Relaxed point defects in In7AlSb8 (F-43m)

Each is one defect in a periodic cell, named by the atoms that it adds and removes. Nearby atoms may have rearranged, and its site needn't be the most stable one. Unless it was free, the lattice is the bulk crystal's, which may come from another functional.

One interstitial Cu atom (Al4CuIn28Sb32, charge -1), loosely relaxed in r2SCAN+rVV10:
65
Lattice="0 12.9466 0 -12.9466 0 0 0 0 12.9466" pbc="T T T"
Al -0.061 6.472 0.063
In -3.186 9.621 0.088
Sb -8.082 1.487 1.525
Sb -4.897 4.826 1.5
Sb -11.346 4.922 1.538
Sb -4.864 11.4 1.535
Sb -1.594 1.648 1.59
Sb -8.058 8.124 1.58
Sb -11.37 11.286 1.615
Sb -1.73 7.83 1.739
In -6.517 3.21 3.131
In -3.221 0.037 3.22
In -12.884 3.236 3.214
In -9.668 6.49 3.2
In -0.079 9.628 3.188
In -6.46 9.772 3.209
In -9.763 12.912 3.238
In -3.513 6.209 3.497
Sb -4.819 1.722 4.832
Sb -11.284 8.131 4.814
Sb -8.078 11.368 4.841
Sb -11.369 1.562 4.91
Sb -1.517 4.823 4.89
Sb -7.978 4.929 4.888
Sb -1.534 11.402 4.862
Sb -4.96 8.141 4.956
Cu -5.15 4.776 5.237
In -6.433 0.056 6.424
In -9.679 3.253 6.43
In -3.102 3.188 6.542
In -12.876 6.509 6.456
Al -6.495 6.539 6.497
In -9.679 9.731 6.476
In -3.214 9.774 6.452
Al -12.921 12.921 6.466
Sb -4.878 4.923 7.989
Sb -1.582 8.129 8.05
Sb -11.358 11.38 8.027
Sb -1.496 1.478 8.101
Sb -8.075 1.631 8.066
Sb -11.296 4.862 8.073
Sb -8.064 8.062 8.073
Sb -4.846 11.369 8.07
In -9.69 0.002 9.686
In -12.916 3.238 9.696
In -6.439 3.247 9.673
In -9.749 6.487 9.739
In -3.193 6.498 9.668
In -12.919 9.722 9.715
In -6.472 9.739 9.685
In -3.244 12.91 9.757
Sb -11.308 1.617 11.316
Sb -8.087 4.855 11.287
Sb -1.537 4.924 11.348
Sb -4.812 8.13 11.287
Sb -4.916 1.558 11.366
Sb -11.427 8.023 11.421
Sb -1.625 11.28 11.365
Sb -8.031 11.385 11.361
In -9.685 3.228 12.934
In -3.217 3.233 12.876
In -6.472 6.509 12.86
In -9.721 9.719 12.916
In -12.938 12.941 12.926
Al -6.472 12.924 12.928

One interstitial Cu atom (Al8CuIn56Sb64, charge +1), relaxed in r2SCAN+rVV10:
129
Lattice="-12.9466 0 12.9466 0 12.9466 12.9466 -12.9466 12.9466 0" pbc="T T T"
In -6.475 6.476 0
Sb -1.623 1.615 1.619
Sb -4.859 4.854 1.615
Sb -8.095 8.09 1.618
Sb -11.328 11.323 1.605
In -3.242 6.476 3.237
In -12.939 9.715 3.243
In -9.716 12.933 3.242
Sb -11.321 8.089 4.849
Sb -4.853 1.622 4.85
Sb -8.034 4.908 4.913
Sb -1.622 4.851 4.855
Sb -4.909 8.036 4.906
Sb -8.093 11.317 4.854
Sb -14.502 11.391 4.898
Sb -11.386 14.508 4.89
In -6.473 0.01 6.465
In -12.925 6.473 6.475
Al -6.48 6.484 6.472
In -0.01 6.473 6.469
In -16.105 9.73 6.524
In -9.714 9.708 6.486
In -3.237 9.701 6.465
In -6.476 12.922 6.478
Al -12.951 12.961 6.477
In -9.727 16.105 6.524
In -16.187 16.184 6.482
Sb -4.918 4.912 8.027
Sb -8.044 8.038 8.042
Sb -11.392 11.386 8.026
Sb -14.518 14.515 8.042
Sb -8.091 1.613 8.095
Sb -11.324 4.846 8.094
Sb -14.545 8.06 8.117
Sb -1.621 8.084 8.098
Sb -17.81 11.324 8.081
Sb -4.853 11.315 8.095
Sb -8.067 14.538 8.121
Sb -11.327 17.804 8.08
In -6.462 3.239 9.7
In -9.713 6.48 9.709
In -12.932 9.72 9.714
In -6.489 9.708 9.713
In -16.182 12.949 9.707
In -9.724 12.923 9.717
In -3.242 12.95 9.71
In -12.954 16.181 9.707
In -16.19 19.4 9.706
Sb -11.332 1.609 11.318
Sb -8.092 4.85 11.323
Sb -17.803 8.093 11.325
Sb -4.858 8.086 11.324
Sb -14.568 11.328 11.327
Sb -1.615 11.326 11.323
Sb -11.33 14.567 11.324
Sb -8.092 17.803 11.328
Sb -14.513 4.905 11.384
Sb -11.384 8.037 11.378
Sb -20.981 11.378 11.38
Sb -8.036 11.384 11.386
Sb -17.858 14.514 11.38
Sb -4.905 14.515 11.377
Sb -14.511 17.859 11.387
Sb -11.377 20.982 11.373
In -9.734 3.252 12.936
Al -12.963 6.489 12.939
In -6.497 6.49 12.935
In -9.722 9.72 12.926
In -3.258 9.727 12.937
Al -19.422 12.948 12.941
In -12.946 12.946 12.939
In -0.005 12.948 12.947
Al -6.484 12.967 12.939
In -16.13 16.128 12.934
Al -12.943 19.427 12.941
In -16.186 9.71 12.953
In -9.712 16.184 12.951
Sb -11.406 4.912 14.494
Sb -14.523 8.039 14.514
Sb -17.867 11.38 14.501
Sb -4.917 11.4 14.495
Sb -21.027 14.5 14.485
Sb -8.045 14.517 14.513
Sb -17.807 17.804 14.549
Sb -11.384 17.862 14.501
Sb -14.506 21.021 14.487
Sb -8.107 8.099 14.56
Sb -11.334 11.328 14.561
Sb -14.55 14.542 14.598
In -12.948 3.241 16.178
In -9.747 6.483 16.154
In -19.41 9.703 16.18
In -12.964 9.714 16.177
In -6.489 9.741 16.151
In -16.19 12.91 16.186
In -3.244 12.939 16.181
In -9.714 12.954 16.176
In -19.445 16.092 16.171
In -12.915 16.184 16.181
In -6.484 16.186 16.182
In -16.089 19.435 16.172
In -9.705 19.402 16.181
Cu -18.686 18.687 16.928
Sb -11.34 8.095 17.798
Sb -8.096 11.335 17.801
Sb -17.793 14.546 17.815
Sb -14.547 17.785 17.817
Sb -17.855 21.036 17.85
Sb -14.509 11.377 17.863
Sb -11.375 14.509 17.856
Sb -21.034 17.862 17.859
In -9.722 9.719 19.417
Al -12.954 12.958 19.416
In -16.192 16.185 19.435
In -9.703 16.181 19.411
Al -19.43 19.439 19.432
Sb -11.392 11.386 20.974
Sb -14.519 14.512 20.988
Sb -17.867 17.864 20.972
Sb -21.002 20.997 20.978
In -19.406 16.194 22.664
In -12.959 16.184 22.657
In -22.652 19.421 22.652
In -16.194 19.4 22.667
In -25.881 22.653 22.651
In -19.427 22.651 22.654
In -22.657 25.873 22.652
In -16.186 16.184 25.886
In -22.651 22.65 25.879
